TiMnTe4 (P-3m1)

The starting structure is a guess, made by putting other elements into another crystal's structure, and relaxing or resizing it with learned potentials.

rev-vdW-DF2: plane-wave DFT (VASP), gave the structure
HSE06: hybrid DFT (VASP), at the rev-vdW-DF2 geometry
r2SCAN+rVV10: meta-GGA DFT (VASP), relaxed for itself

Computing times, on virtual CPUs of a shared AMD EPYC server
Method | k-points | One run
rev-vdW-DF2 (VASP) | 11×11×3 | not given
r2SCAN+rVV10 (VASP) | 11×11×3 | not given
HSE06 (VASP) | 6×6×2 | not given
HSE12s (VASP) | 6×6×2 | not given
PBEsol+DMFT (w2dynamics) | 10×10×4 | 22 min on 8 CPUs
One run is the wall time to compute the 6-atom cell from scratch, at fixed geometry with those k-points, plus any analysis of its bands, orbitals and charges, which differs between methods. DMFT's k-points and times are for primitive cells, which can have fewer atoms, and one run covers its bands and all the iterations of its loop.

The formation energy's elemental references include antiferromagnetic fcc Mn. The anisotropy is the energy with the spins across an axis, as a mean over such directions, less that with them along it. Here that axis is the crystal's main axis of symmetry. It is the spin-orbit part alone, with no dipolar or shape energy, for a perfectly ordered crystal at 0 K, from the magnetic force theorem on a finer k-mesh than the one listed (in the first method, 20×20×5). In tests on 17 metals, PBEsol gave the measured sign for 16, but came within a factor of two for only 10. A semiconductor whose gap it closes can get the wrong sign, as MnTe did. The spins were started parallel, and another order may lie lower.

The crystal is trigonal (P-3m1). Its primitive cell in POSCAR format:
TiMnTe4
1.0
1.8821 -3.26 0
1.8821 3.26 0
0 0 12.5682
Ti Mn Te
1 1 4
Direct
0 0 0.5
0 0 0
0.3333 0.6667 0.1214
0.6667 0.3333 0.8786
0.3333 0.6667 0.6365
0.6667 0.3333 0.3635

Property | rev-vdW-DF2 | HSE06 | r2SCAN+rVV10
Formation energy (eV/atom) | −0.453 | n/a | −0.611
Spin moment per atom (μB) | 0.44 | 0.55 | 0.52
Volume per atom (Å³) | 25.70 | n/a | 27.24
Magnetocrystalline anisotropy (positive for an easy axis), in meV/atom | 0.313 | n/a | n/a

It has no band gap in rev-vdW-DF2, and the states at the Fermi level are mainly Mn d, Ti d and Te p. LDA in the program GPAW disagrees on the volume per atom, giving 23.41 Å³. Dynamical mean-field theory (PBEsol+DMFT in w2dynamics; U = 6 eV and J = 0.76 eV on Mn d; U = 3.7 eV and J = 0.57 eV on Ti d; a static U of 2 eV on Te p) describes the paramagnet at 600 K. Such results depend on U and J, and some true Mott insulators stay metals. The paramagnet is a metal whose carriers scatter strongly off the large moments of Mn, so no mass enhancement is given. It has unscreened d moments of up to 2.9 μB.